Relaxed point defects in InGa3Se4 (Pm)

Each is one defect in a periodic cell, named by the atoms that it adds and removes. Nearby atoms may have rearranged, and its site needn't be the most stable one. Unless it was free, the lattice is the bulk crystal's, which may come from another functional.

One In vacancy (Ga18In5Se24, charge +1), relaxed in r2SCAN+rVV10:
47
Lattice="6.6231 -7.6278 -0.0163 2.23 7.6278 -8.1385 4.3931 7.6278 8.1222" pbc="T T T"
Se 4.497 3.687 -6.351
Se 7.884 1.773 -6.107
Ga 5.642 5.673 -5.45
Ga 8.946 3.854 -5.349
Ga 5.582 1.851 -5.058
Ga 2.65 7.621 -5.056
Ga 5.407 9.552 -3.055
Ga 5.375 5.7 -2.991
In 8.76 7.651 -2.954
Se 3.731 7.624 -2.764
In 8.648 3.788 -2.714
Ga 5.568 1.866 -2.6
In 2.066 3.839 -2.601
Ga 5.541 -1.91 -2.538
Se 11.084 3.782 -1.766
Se 7.701 1.734 -1.585
Se 4.486 3.88 -1.605
Se 7.408 5.835 -1.65
Se 11.029 7.579 -1.64
Se 7.393 9.434 -1.623
Se 4.437 0.008 -1.455
Se 7.622 -1.825 -1.379
Se 0.921 1.856 -1.348
Se 5.643 1.967 1.471
Se 5.616 -1.948 1.573
Se 2.349 -0.009 1.589
Se 5.566 5.77 1.634
Se 8.979 0.06 1.663
Se 2.275 3.887 1.673
Se 5.523 9.558 1.722
Se 8.983 3.893 1.805
Se 8.936 7.605 1.837
Se 12.282 5.838 2.055
Ga 6.712 0.045 2.595
Ga 3.475 1.952 2.644
Ga 6.69 3.85 2.717
Ga 6.665 7.649 2.814
Ga 3.407 5.774 2.862
Ga 6.676 11.375 2.911
Ga 9.997 1.935 2.957
Ga 9.991 5.755 3.125
In 6.48 3.767 5.313
Ga 3.296 5.737 5.334
Ga 9.891 1.889 5.423
In 6.541 7.623 5.4
Se 8.785 3.75 6.597
Se 5.333 5.674 6.672

One In vacancy (Ga18In5Se24, charge +3), loosely relaxed in r2SCAN+rVV10:
47
Lattice="6.6231 -7.6278 -0.0163 2.23 7.6278 -8.1385 4.3931 7.6278 8.1222" pbc="T T T"
Se 4.537 3.726 -6.286
Se 4.374 7.542 -6.213
Se 7.845 1.665 -5.985
Ga 8.85 3.768 -5.209
Ga 5.627 5.678 -5.215
Ga 5.544 1.806 -5.071
Ga 8.947 -0.217 -4.748
Ga 5.496 -1.831 -2.952
In 2.188 3.933 -2.883
Ga 5.505 5.766 -2.758
In 8.835 7.593 -2.79
Ga 5.57 9.613 -2.729
Se 7.884 -1.233 -2.578
Ga 5.563 1.857 -2.6
In 8.725 3.734 -2.579
Se 4.07 7.756 -2.376
Se 4.479 -0.074 -1.587
Se 1.019 2.047 -1.564
Se 4.446 3.862 -1.623
Se 11.15 3.872 -1.623
Se 7.633 9.521 -1.486
Se 7.661 1.676 -1.431
Se 7.528 5.771 -1.412
Se 8.82 3.757 1.624
Se 5.468 5.693 1.638
Se 5.444 9.488 1.64
Se 5.536 -2.022 1.705
Se 8.866 -0.061 1.674
Se 5.504 1.839 1.669
Se 12.186 5.801 1.709
Se 8.854 7.655 1.697
Se 2.213 3.79 1.904
Ga 6.599 11.409 2.526
Ga 6.655 -0.072 2.741
Ga 6.607 3.794 2.717
Ga 9.915 5.671 2.7
Ga 6.613 7.588 2.709
Ga 9.88 1.871 2.848
Ga 3.351 1.848 2.876
Ga 3.349 5.745 2.948
Ga 9.919 1.932 5.319
In 6.595 3.855 5.337
In 6.561 7.663 5.311
Ga 3.346 5.812 5.429
Se 8.999 3.898 6.45
Se 8.918 0.071 6.577
Se 5.423 5.762 6.683

One In vacancy (Ga18In5Se24, charge -1), relaxed in r2SCAN+rVV10:
47
Lattice="6.6231 -7.6278 -0.0163 2.23 7.6278 -8.1385 4.3931 7.6278 8.1222" pbc="T T T"
Se 4.398 3.842 -6.484
Se 7.803 1.835 -6.276
Se 4.33 7.695 -6.173
Se 7.869 -1.636 -5.841
Ga 8.846 3.934 -5.541
Ga 5.504 1.951 -5.332
Ga 5.595 5.71 -5.334
Ga 8.965 0.243 -4.483
In 8.785 3.838 -2.972
Ga 5.51 1.85 -2.909
Ga 5.55 5.642 -2.895
In 8.766 7.552 -2.905
Ga 5.5 9.509 -2.898
Ga 5.578 -1.935 -2.569
In 2.206 3.81 -2.596
Se 7.874 1.441 -2.401
Se 4.109 7.549 -2.335
Se 11.078 3.759 -1.677
Se 11.079 7.565 -1.65
Se 4.655 3.75 -1.593
Se 7.696 -1.826 -1.515
Se 4.501 0.05 -1.548
Se 7.587 5.662 -1.518
Se 7.525 9.411 -1.531
Se 0.981 1.838 -1.361
Se 5.458 -1.84 1.462
Se 5.556 1.956 1.538
Se 2.27 3.87 1.613
Se 8.896 0.054 1.722
Se 5.501 5.767 1.674
Se 8.866 7.582 1.722
Se 5.485 9.621 1.722
Se 8.925 3.87 1.806
Ga 6.596 0.008 2.641
Ga 6.634 3.832 2.744
Ga 3.397 1.992 2.801
Ga 6.636 7.682 2.765
Ga 3.318 5.725 2.877
Ga 6.685 11.44 2.948
Ga 9.968 1.934 2.968
Ga 9.912 5.774 3.113
In 6.535 3.73 5.334
Ga 3.285 5.668 5.339
Ga 9.943 1.886 5.43
In 6.574 7.623 5.354
Se 8.834 3.736 6.605
Se 5.365 5.67 6.632

One In vacancy (Ga18In5Se24, charge -3), loosely relaxed in r2SCAN+rVV10:
47
Lattice="6.6231 -7.6278 -0.0163 2.23 7.6278 -8.1385 4.3931 7.6278 8.1222" pbc="T T T"
Se 7.717 1.88 -6.386
Se 4.434 3.859 -6.428
Se 4.434 7.647 -6.328
Ga 8.774 3.814 -5.475
Ga 5.587 1.975 -5.281
Ga 5.55 5.801 -5.29
Ga 8.775 -0.058 -3.743
In 8.775 3.802 -2.893
In 2.177 3.881 -2.851
In 8.778 7.589 -2.859
Ga 5.631 -1.89 -2.801
Ga 5.596 1.933 -2.835
Ga 5.549 5.757 -2.821
Ga 5.533 9.487 -2.823
Se 7.737 1.744 -1.76
Se 4.37 7.624 -1.825
Se 4.53 0.015 -1.66
Se 4.526 3.824 -1.651
Se 11.127 3.794 -1.665
Se 7.706 -1.783 -1.619
Se 1.026 1.925 -1.476
Se 7.63 5.707 -1.479
Se 7.633 9.517 -1.509
Se 5.482 -1.88 1.559
Se 5.506 1.908 1.599
Se 12.072 5.713 1.63
Se 5.463 9.5 1.627
Se 8.87 -0.013 1.737
Se 2.235 3.8 1.724
Se 8.842 3.795 1.721
Se 5.476 5.71 1.653
Se 8.862 7.629 1.724
Ga 6.583 -0.02 2.684
Ga 6.609 3.782 2.713
Ga 6.624 7.631 2.714
Ga 6.557 11.506 2.679
Ga 3.32 1.841 2.859
Ga 9.962 1.908 2.887
Ga 3.312 5.675 2.901
Ga 10.029 5.712 2.861
In 6.587 3.796 5.298
In 6.593 7.648 5.299
Ga 9.963 1.916 5.357
Ga 3.32 5.69 5.363
Se 8.895 -0.01 6.479
Se 8.92 3.822 6.497
Se 5.415 5.716 6.629

One In vacancy (Ga18In5Se24, charge +2, atomic moments summing to 0.7 μB), loosely relaxed in r2SCAN+rVV10:
47
Lattice="6.6231 -7.6278 -0.0163 2.23 7.6278 -8.1385 4.3931 7.6278 8.1222" pbc="T T T"
Se 4.56 3.714 -6.396
Se 4.369 7.528 -6.185
Se 7.849 1.647 -5.967
Ga 8.842 3.765 -5.216
Ga 5.615 5.625 -5.216
Ga 5.537 1.851 -5.071
Ga 8.937 -0.253 -4.719
Ga 5.518 -1.806 -2.935
In 2.204 3.878 -2.925
Ga 5.483 5.739 -2.768
In 8.817 7.605 -2.806
Ga 5.55 9.589 -2.728
Se 7.896 -1.275 -2.552
Ga 5.526 1.91 -2.607
In 8.704 3.773 -2.592
Se 4.059 7.731 -2.343
Se 4.478 -0.06 -1.582
Se 4.422 3.878 -1.554
Se 11.139 3.868 -1.631
Se 1.013 2.049 -1.506
Se 7.626 9.533 -1.491
Se 7.612 1.767 -1.402
Se 7.515 5.798 -1.413
Se 5.459 9.475 1.561
Se 5.531 -2.022 1.687
Se 8.872 -0.058 1.678
Se 5.5 1.839 1.668
Se 8.835 3.762 1.657
Se 5.473 5.693 1.655
Se 12.208 5.77 1.722
Se 8.867 7.662 1.707
Se 2.21 3.779 1.902
Ga 6.64 11.357 2.575
Ga 6.652 -0.079 2.732
Ga 6.608 3.787 2.719
Ga 9.945 5.688 2.709
Ga 6.615 7.615 2.706
Ga 9.945 1.867 2.832
Ga 3.348 1.836 2.892
Ga 3.344 5.735 2.943
Ga 9.955 1.937 5.308
In 6.591 3.858 5.33
In 6.561 7.703 5.306
Ga 3.336 5.808 5.421
Se 8.998 3.902 6.422
Se 8.909 0.078 6.551
Se 5.423 5.772 6.66

One In vacancy (Ga18In5Se24, charge -2, atomic moments summing to 0.7 μB), loosely relaxed in r2SCAN+rVV10:
47
Lattice="6.6231 -7.6278 -0.0163 2.23 7.6278 -8.1385 4.3931 7.6278 8.1222" pbc="T T T"
Se 4.448 3.847 -6.463
Se 7.751 1.824 -6.256
Se 4.374 7.633 -6.174
Ga 8.794 3.833 -5.478
Ga 5.553 1.965 -5.284
Ga 5.584 5.753 -5.291
Ga 8.825 0.018 -3.681
In 2.22 3.773 -2.882
In 8.8 3.875 -2.898
In 8.78 7.594 -2.855
Ga 5.535 -1.907 -2.831
Ga 5.539 1.913 -2.836
Ga 5.578 5.699 -2.821
Ga 5.551 9.545 -2.824
Se 7.753 -1.732 -1.882
Se 7.761 1.733 -1.881
Se 4.336 7.62 -1.94
Se 4.52 -0.001 -1.619
Se 4.535 3.807 -1.611
Se 11.121 3.808 -1.628
Se 7.63 9.515 -1.502
Se 1.017 1.92 -1.439
Se 7.623 5.723 -1.445
Se 5.494 -1.883 1.532
Se 5.509 1.915 1.597
Se 5.445 9.49 1.592
Se 8.86 -0.01 1.725
Se 2.241 3.817 1.701
Se 8.844 3.773 1.681
Se 5.463 5.704 1.655
Se 8.844 7.634 1.698
Se 12.12 5.8 1.849
Ga 6.583 -0.02 2.683
Ga 6.621 3.791 2.712
Ga 6.612 7.631 2.708
Ga 6.576 11.444 2.658
Ga 9.945 5.7 2.844
Ga 3.338 1.882 2.858
Ga 9.96 1.904 2.881
Ga 3.305 5.688 2.902
In 6.59 3.804 5.306
In 6.588 7.656 5.304
Ga 9.969 1.917 5.36
Ga 3.321 5.692 5.368
Se 8.901 -0.006 6.481
Se 8.92 3.81 6.524
Se 5.418 5.727 6.636

One Ga vacancy (Ga17In6Se24, charge +1), relaxed in r2SCAN+rVV10:
47
Lattice="6.6231 -7.6278 -0.0163 2.23 7.6278 -8.1385 4.3931 7.6278 8.1222" pbc="T T T"
Se 4.455 3.832 -6.367
Se 7.786 1.767 -6.12
Se 4.305 7.637 -6.013
Ga 8.802 3.848 -5.437
Ga 5.502 1.901 -5.238
Ga 5.592 5.721 -5.184
In 8.89 0.02 -4.056
Ga 5.51 -1.903 -2.766
Ga 5.521 1.855 -2.793
In 8.787 3.877 -2.789
In 8.803 7.617 -2.776
In 2.224 3.768 -2.74
Ga 5.572 5.695 -2.735
Ga 5.572 9.521 -2.712
Se 7.794 -1.64 -2.014
Se 7.807 1.627 -2.018
Se 4.257 7.605 -1.968
Se 4.517 -0.017 -1.551
Se 4.559 3.758 -1.579
Se 11.122 3.823 -1.625
Se 11.123 7.631 -1.541
Se 1.004 1.916 -1.41
Se 7.608 5.717 -1.398
Se 7.623 9.503 -1.397
Se 5.471 -1.875 1.628
Se 5.488 1.898 1.64
Se 8.857 0.004 1.747
Se 8.824 3.794 1.747
Se 5.462 5.723 1.686
Se 8.826 7.62 1.707
Se 5.441 9.534 1.711
Se 2.243 3.826 1.85
Se 12.178 5.886 2.034
Ga 6.595 11.44 2.719
Ga 6.611 0.007 2.759
Ga 6.578 3.801 2.77
Ga 6.611 7.62 2.769
Ga 9.907 1.907 2.944
Ga 9.884 5.71 2.888
Ga 3.383 1.903 2.958
Ga 3.333 5.759 2.968
Ga 9.934 1.902 5.422
In 6.552 3.801 5.378
Ga 3.344 5.758 5.445
In 6.58 7.617 5.369
Se 8.917 3.824 6.562
Se 5.41 5.719 6.736

One Ga vacancy (Ga17In6Se24, charge +3), relaxed in r2SCAN+rVV10:
47
Lattice="6.6231 -7.6278 -0.0163 2.23 7.6278 -8.1385 4.3931 7.6278 8.1222" pbc="T T T"
Se 4.458 3.82 -6.288
Se 7.822 1.76 -6.093
Se 4.3 7.65 -6.016
Ga 8.851 3.831 -5.405
Ga 5.546 1.895 -5.26
Ga 5.573 5.755 -5.203
In 8.879 -0.02 -4.095
Ga 5.527 -1.944 -2.775
In 2.178 3.76 -2.77
In 8.825 7.663 -2.761
Ga 5.589 1.856 -2.739
In 8.827 3.861 -2.737
Ga 5.542 5.736 -2.701
Ga 5.58 9.547 -2.686
Se 7.809 -1.624 -2.042
Se 7.842 1.62 -1.988
Se 4.22 7.634 -1.992
Se 4.506 -0.02 -1.669
Se 4.535 3.767 -1.66
Se 11.142 3.842 -1.591
Se 11.119 7.639 -1.512
Se 0.981 1.924 -1.427
Se 7.597 5.736 -1.442
Se 7.616 9.508 -1.365
Se 5.481 1.896 1.638
Se 5.492 -1.893 1.731
Se 8.854 -0.007 1.733
Se 8.813 3.782 1.726
Se 5.461 5.713 1.683
Se 5.427 9.522 1.689
Se 8.833 7.612 1.787
Se 2.264 3.828 1.867
Se 12.184 5.875 1.977
Ga 6.565 7.617 2.741
Ga 6.555 11.425 2.688
Ga 6.629 0.041 2.769
Ga 6.576 3.792 2.768
Ga 9.884 1.892 2.932
Ga 9.917 5.653 2.851
Ga 3.392 1.903 2.969
Ga 3.321 5.771 2.976
Ga 9.906 1.896 5.409
In 6.546 3.803 5.38
In 6.526 7.619 5.355
Ga 3.343 5.776 5.465
Se 8.915 3.822 6.558
Se 5.413 5.723 6.736

One Ga vacancy (Ga17In6Se24, charge -1), relaxed in r2SCAN+rVV10:
47
Lattice="6.6231 -7.6278 -0.0163 2.23 7.6278 -8.1385 4.3931 7.6278 8.1222" pbc="T T T"
Se 4.454 3.83 -6.417
Se 7.787 1.789 -6.082
Se 4.306 7.624 -5.983
Ga 8.824 3.888 -5.377
Ga 5.491 1.94 -5.206
Ga 5.603 5.688 -5.199
In 8.82 0.002 -4.024
Ga 5.512 -1.897 -2.762
Ga 5.52 1.906 -2.771
In 2.245 3.735 -2.773
In 8.816 3.915 -2.804
In 8.77 7.595 -2.793
Ga 5.579 5.683 -2.741
Ga 5.55 9.562 -2.742
Se 7.791 -1.683 -1.968
Se 7.805 1.681 -1.985
Se 4.265 7.614 -1.997
Se 4.508 0.007 -1.545
Se 4.561 3.794 -1.517
Se 11.131 3.824 -1.544
Se 1 1.916 -1.365
Se 7.606 5.729 -1.364
Se 7.62 9.517 -1.437
Se 5.47 -1.89 1.577
Se 5.481 1.895 1.637
Se 5.444 9.52 1.642
Se 2.23 3.818 1.747
Se 8.844 3.786 1.73
Se 5.463 5.717 1.716
Se 8.842 7.627 1.728
Se 8.848 -0.006 1.782
Se 12.172 5.859 2.043
Ga 6.571 -0.023 2.747
Ga 6.605 3.784 2.761
Ga 6.609 7.649 2.764
Ga 6.609 11.395 2.774
Ga 9.954 1.907 2.934
Ga 9.885 5.705 2.928
Ga 3.352 1.933 2.95
Ga 3.302 5.694 2.957
Ga 9.967 1.915 5.404
In 6.591 3.793 5.355
Ga 3.314 5.702 5.42
In 6.58 7.659 5.359
Se 8.891 0.001 6.535
Se 8.932 3.812 6.579
Se 5.414 5.718 6.677

One Ga vacancy (Ga17In6Se24, charge -3), relaxed in r2SCAN+rVV10:
47
Lattice="6.6231 -7.6278 -0.0163 2.23 7.6278 -8.1385 4.3931 7.6278 8.1222" pbc="T T T"
Se 7.672 1.94 -6.447
Se 4.419 3.849 -6.34
Se 4.461 7.639 -6.306
Ga 8.769 3.788 -5.405
Ga 5.609 1.972 -5.211
Ga 5.55 5.793 -5.222
In 8.751 -0.002 -3.896
In 8.757 3.758 -2.815
In 2.158 3.894 -2.782
Ga 5.545 5.768 -2.754
In 8.784 7.605 -2.807
Ga 5.633 -1.896 -2.735
Ga 5.619 1.94 -2.749
Ga 5.539 9.473 -2.748
Se 4.396 7.622 -1.724
Se 4.526 0.014 -1.611
Se 7.689 1.805 -1.556
Se 4.51 3.831 -1.603
Se 11.126 3.791 -1.624
Se 7.685 -1.802 -1.525
Se 1.021 1.919 -1.43
Se 7.642 5.715 -1.447
Se 7.644 9.521 -1.447
Se 5.491 -1.886 1.65
Se 5.493 1.909 1.658
Se 5.473 5.707 1.694
Se 12.058 5.694 1.659
Se 5.467 9.498 1.687
Se 8.87 -0.018 1.786
Se 2.229 3.788 1.794
Se 8.842 3.794 1.778
Se 8.861 7.629 1.798
Ga 6.59 -0.007 2.744
Ga 6.603 3.782 2.76
Ga 6.616 7.621 2.775
Ga 6.538 11.502 2.75
Ga 3.325 1.831 2.932
Ga 9.959 1.901 2.938
Ga 10.026 5.706 2.925
Ga 3.315 5.672 2.951
In 6.58 3.795 5.341
Ga 9.96 1.917 5.403
Ga 3.322 5.689 5.409
In 6.59 7.646 5.353
Se 8.901 -0.01 6.527
Se 8.906 3.819 6.54
Se 5.415 5.714 6.679

One Ga vacancy (Ga17In6Se24, charge -2, atomic moments summing to 0.7 μB), relaxed in r2SCAN+rVV10:
47
Lattice="6.6231 -7.6278 -0.0163 2.23 7.6278 -8.1385 4.3931 7.6278 8.1222" pbc="T T T"
Se 4.435 3.848 -6.392
Se 7.73 1.861 -6.218
Se 4.408 7.636 -6.148
Ga 8.801 3.859 -5.39
Ga 5.521 1.966 -5.204
Ga 5.596 5.738 -5.215
In 8.82 0.003 -4.003
Ga 5.551 1.927 -2.756
In 2.199 3.795 -2.779
In 8.788 3.857 -2.807
In 8.775 7.595 -2.794
Ga 5.551 -1.901 -2.747
Ga 5.572 5.724 -2.746
Ga 5.555 9.517 -2.743
Se 4.328 7.618 -1.872
Se 7.743 -1.723 -1.793
Se 7.756 1.722 -1.82
Se 4.508 0.011 -1.569
Se 4.531 3.821 -1.552
Se 11.131 3.803 -1.577
Se 1.004 1.913 -1.381
Se 7.623 5.726 -1.385
Se 7.637 9.519 -1.435
Se 5.488 -1.884 1.59
Se 5.498 1.905 1.641
Se 5.447 9.501 1.65
Se 8.839 3.782 1.744
Se 5.468 5.708 1.706
Se 8.855 -0.015 1.787
Se 2.232 3.807 1.766
Se 8.842 7.63 1.758
Se 12.113 5.779 1.892
Ga 6.577 -0.017 2.744
Ga 6.607 3.783 2.764
Ga 6.606 7.636 2.767
Ga 6.575 11.424 2.76
Ga 3.355 1.894 2.938
Ga 9.956 1.902 2.936
Ga 9.925 5.698 2.929
Ga 3.309 5.682 2.957
Ga 9.963 1.916 5.411
In 6.591 3.794 5.358
Ga 3.316 5.692 5.421
In 6.58 7.656 5.359
Se 8.895 -0.007 6.535
Se 8.92 3.809 6.579
Se 5.413 5.716 6.682

One Se vacancy (Ga18In6Se23, charge +2), relaxed in r2SCAN+rVV10:
47
Lattice="6.6231 -7.6278 -0.0163 2.23 7.6278 -8.1385 4.3931 7.6278 8.1222" pbc="T T T"
Se 7.674 1.92 -6.659
Se 4.429 3.842 -6.436
Se 4.486 7.648 -6.355
Ga 8.806 0.064 -5.596
Ga 8.818 3.784 -5.587
Ga 5.54 1.896 -5.443
Ga 5.558 5.697 -5.227
Ga 5.267 1.896 -2.974
In 8.873 0.141 -2.94
In 8.877 3.73 -2.95
Ga 5.561 -1.89 -2.757
In 2.181 3.863 -2.769
Ga 5.579 5.672 -2.77
In 8.827 7.581 -2.766
Ga 5.613 9.531 -2.73
Se 4.569 0.054 -1.597
Se 4.576 3.749 -1.597
Se 11.107 3.77 -1.602
Se 4.516 7.61 -1.635
Se 7.691 -1.717 -1.54
Se 7.665 5.54 -1.511
Se 11.143 7.626 -1.543
Se 1.028 1.966 -1.407
Se 7.656 9.485 -1.41
Se 5.475 -1.877 1.653
Se 5.513 1.908 1.655
Se 5.47 5.72 1.692
Se 12.073 5.72 1.673
Se 8.806 7.585 1.699
Se 5.456 9.546 1.683
Se 8.87 0.021 1.766
Se 2.268 3.827 1.779
Se 8.843 3.797 1.759
Ga 6.634 0.021 2.784
Ga 6.606 3.815 2.791
Ga 6.574 7.639 2.771
Ga 6.597 11.432 2.763
Ga 3.391 1.928 2.944
Ga 9.902 5.708 2.911
Ga 9.948 1.919 2.958
Ga 3.34 5.76 2.966
Ga 9.941 1.917 5.424
In 6.59 3.792 5.38
Ga 3.324 5.74 5.434
In 6.534 7.645 5.37
Se 8.94 3.856 6.571
Se 5.412 5.708 6.724

One Se vacancy (Ga18In6Se23, charge -2), relaxed in r2SCAN+rVV10:
47
Lattice="6.6231 -7.6278 -0.0163 2.23 7.6278 -8.1385 4.3931 7.6278 8.1222" pbc="T T T"
Se 7.633 1.853 -6.518
Se 4.415 3.894 -6.519
Se 4.456 7.641 -6.338
Ga 8.774 -0.02 -5.292
Ga 5.39 1.897 -5.292
Ga 8.71 3.696 -5.21
Ga 5.546 5.696 -5.215
Ga 5.739 2.211 -2.859
In 2.188 4.002 -2.868
Ga 5.608 -1.753 -2.836
In 8.812 7.449 -2.772
In 8.919 0.389 -2.687
In 8.32 3.115 -2.69
Ga 5.596 5.672 -2.741
Ga 5.611 9.571 -2.719
Se 4.663 0.188 -1.694
Se 11.1 3.811 -1.7
Se 4.412 3.887 -1.556
Se 4.674 7.607 -1.587
Se 7.67 -1.679 -1.545
Se 1.067 2.007 -1.533
Se 7.694 5.46 -1.486
Se 7.739 9.493 -1.487
Se 12.069 5.728 1.556
Se 8.783 7.544 1.568
Se 5.459 9.533 1.645
Se 5.476 -1.961 1.689
Se 5.494 1.867 1.66
Se 8.847 3.782 1.737
Se 5.445 5.685 1.678
Se 8.843 -0.018 1.757
Se 2.163 3.789 1.851
Ga 6.619 7.612 2.704
Ga 6.598 11.491 2.669
Ga 6.581 -0.062 2.777
Ga 6.598 3.78 2.75
Ga 9.948 5.754 2.823
Ga 9.949 1.889 2.906
Ga 3.325 1.897 2.959
Ga 3.305 5.686 2.953
In 6.627 3.816 5.329
In 6.704 7.732 5.289
Ga 9.977 1.933 5.356
Ga 3.346 5.685 5.402
Se 8.943 0.013 6.508
Se 8.993 3.913 6.456
Se 5.49 5.784 6.609

One Se vacancy (Ga18In6Se23, charge -4), loosely relaxed in r2SCAN+rVV10:
47
Lattice="6.6231 -7.6278 -0.0163 2.23 7.6278 -8.1385 4.3931 7.6278 8.1222" pbc="T T T"
Se 4.383 3.814 -6.378
Se 7.646 1.94 -6.325
Ga 3.511 7.628 -6.324
Ga 8.725 3.903 -5.437
Ga 5.268 6.055 -5.26
Ga 5.504 2 -5.221
In 9.215 0.009 -3.606
Ga 5.577 -1.894 -2.795
Ga 5.553 1.943 -2.78
In 2.25 3.805 -2.825
In 8.795 3.896 -2.849
Ga 5.621 5.672 -2.771
Ga 5.596 9.566 -2.771
In 8.724 7.592 -2.724
Se 7.772 -1.72 -1.797
Se 7.777 1.733 -1.832
Se 4.517 0.001 -1.593
Se 4.546 7.613 -1.597
Se 11.111 7.647 -1.565
Se 4.521 3.767 -1.486
Se 11.088 3.817 -1.504
Se 1.014 1.943 -1.406
Se 7.669 5.683 -1.298
Se 7.68 9.533 -1.326
Se 5.38 -1.82 1.656
Se 5.379 1.879 1.711
Se 12.022 5.707 1.734
Se 5.389 9.478 1.706
Se 8.757 3.768 1.778
Se 2.18 3.867 1.803
Se 5.404 5.68 1.784
Se 8.807 7.61 1.797
Se 8.781 0.002 1.876
Ga 6.547 11.462 2.713
Ga 6.477 -0.002 2.809
Ga 6.511 3.71 2.809
Ga 6.565 7.614 2.78
Ga 3.006 1.596 2.885
Ga 9.927 5.673 2.889
Ga 9.889 1.913 2.968
Ga 3.224 5.666 3.022
Ga 9.939 1.927 5.43
In 6.57 3.765 5.391
In 6.568 7.649 5.362
Ga 3.275 5.68 5.48
Se 8.94 3.849 6.579
Se 5.41 5.722 6.706

One Se vacancy (Ga18In6Se23, charge +1, atomic moments summing to 0.6 μB), relaxed in r2SCAN+rVV10:
47
Lattice="6.6231 -7.6278 -0.0163 2.23 7.6278 -8.1385 4.3931 7.6278 8.1222" pbc="T T T"
Se 7.717 1.919 -6.626
Se 4.451 3.838 -6.425
Se 4.474 7.655 -6.372
Ga 8.819 0.045 -5.47
Ga 8.826 3.8 -5.461
Ga 5.585 1.899 -5.418
Ga 5.569 5.73 -5.246
Ga 5.522 1.912 -2.933
Ga 5.584 -1.887 -2.76
In 8.686 0.382 -2.835
In 8.684 3.491 -2.843
In 2.217 3.897 -2.785
Ga 5.544 5.704 -2.786
In 8.814 7.536 -2.785
Ga 5.588 9.525 -2.743
Se 11.057 3.764 -1.654
Se 4.45 7.629 -1.678
Se 4.609 0.074 -1.624
Se 4.6 3.747 -1.623
Se 11.136 7.628 -1.566
Se 7.702 -1.707 -1.547
Se 7.633 5.535 -1.528
Se 1.038 1.983 -1.442
Se 7.649 9.464 -1.436
Se 5.488 -1.895 1.64
Se 5.513 1.91 1.644
Se 5.478 5.721 1.692
Se 12.095 5.726 1.655
Se 8.83 7.59 1.711
Se 5.467 9.536 1.691
Se 8.867 0.012 1.761
Se 2.255 3.824 1.772
Se 8.848 3.798 1.755
Ga 6.608 11.444 2.748
Ga 6.617 0.006 2.765
Ga 6.607 3.807 2.784
Ga 6.598 7.631 2.775
Ga 3.375 1.926 2.931
Ga 9.946 1.91 2.946
Ga 9.939 5.705 2.902
Ga 3.332 5.736 2.953
Ga 9.946 1.916 5.409
In 6.581 3.781 5.373
Ga 3.294 5.718 5.415
In 6.576 7.658 5.37
Se 8.937 3.853 6.553
Se 5.399 5.712 6.691

One Se vacancy (Ga18In6Se23, charge -1, atomic moments summing to 0.6 μB), relaxed in r2SCAN+rVV10:
47
Lattice="6.6231 -7.6278 -0.0163 2.23 7.6278 -8.1385 4.3931 7.6278 8.1222" pbc="T T T"
Se 7.681 1.889 -6.585
Se 4.439 3.866 -6.474
Se 4.457 7.646 -6.359
Ga 8.785 0.019 -5.368
Ga 5.519 1.916 -5.327
Ga 8.752 3.745 -5.288
Ga 5.545 5.717 -5.219
Ga 5.757 2.08 -2.862
Ga 5.606 -1.817 -2.805
In 8.804 0.37 -2.762
In 2.213 3.951 -2.832
In 8.801 7.487 -2.779
In 8.462 3.237 -2.727
Ga 5.569 5.697 -2.75
Ga 5.584 9.543 -2.731
Se 4.654 0.141 -1.678
Se 11.051 3.784 -1.69
Se 4.508 3.818 -1.591
Se 4.562 7.616 -1.609
Se 7.688 -1.701 -1.533
Se 1.053 1.994 -1.498
Se 7.664 5.499 -1.497
Se 7.688 9.487 -1.469
Se 12.086 5.731 1.581
Se 8.82 7.588 1.641
Se 5.466 -1.935 1.67
Se 5.498 1.881 1.652
Se 8.848 3.798 1.745
Se 5.453 5.708 1.685
Se 5.47 9.538 1.666
Se 8.844 -0.007 1.758
Se 2.187 3.799 1.81
Ga 6.62 7.622 2.734
Ga 6.61 11.483 2.7
Ga 6.583 -0.044 2.77
Ga 6.597 3.793 2.756
Ga 3.334 1.908 2.939
Ga 9.948 1.899 2.915
Ga 3.302 5.696 2.945
Ga 9.96 5.742 2.853
In 6.609 3.798 5.341
In 6.659 7.697 5.326
Ga 9.964 1.931 5.372
Ga 3.3 5.701 5.399
Se 8.919 0.014 6.529
Se 8.967 3.888 6.499
Se 5.435 5.744 6.63

One Se vacancy (Ga18In6Se23, charge -3, atomic moments summing to 0.5 μB), loosely relaxed in r2SCAN+rVV10:
47
Lattice="6.6231 -7.6278 -0.0163 2.23 7.6278 -8.1385 4.3931 7.6278 8.1222" pbc="T T T"
Se 7.698 1.923 -6.395
Se 4.396 3.739 -6.415
Ga 3.645 7.627 -5.784
Ga 8.7 3.886 -5.456
Ga 5.576 1.937 -5.259
Ga 5.273 5.813 -5.255
In 9.079 0.012 -3.353
In 2.216 3.794 -2.85
In 8.79 3.874 -2.867
Ga 5.596 -1.912 -2.818
Ga 5.567 1.923 -2.808
Ga 5.601 5.675 -2.762
Ga 5.591 9.582 -2.758
In 8.721 7.612 -2.747
Se 7.752 -1.774 -1.708
Se 7.742 1.782 -1.722
Se 4.531 -0.015 -1.632
Se 4.567 7.623 -1.588
Se 11.105 7.65 -1.589
Se 4.506 3.761 -1.548
Se 11.083 3.827 -1.534
Se 1.019 1.922 -1.416
Se 7.663 5.686 -1.35
Se 7.667 9.548 -1.354
Se 5.324 -1.826 1.651
Se 5.343 1.901 1.696
Se 5.401 5.694 1.745
Se 12.071 5.711 1.707
Se 5.392 9.473 1.687
Se 8.754 0.017 1.846
Se 8.769 3.769 1.76
Se 2.157 3.931 1.769
Se 8.828 7.6 1.755
Ga 6.546 11.444 2.684
Ga 6.442 0.006 2.79
Ga 6.515 3.741 2.781
Ga 6.587 7.607 2.75
Ga 3.025 1.829 2.899
Ga 9.97 5.679 2.854
Ga 9.889 1.909 2.951
Ga 3.232 5.716 3.003
In 6.57 7.644 5.336
Ga 9.943 1.929 5.418
In 6.554 3.787 5.37
Ga 3.288 5.697 5.467
Se 8.917 3.851 6.544
Se 5.412 5.736 6.704
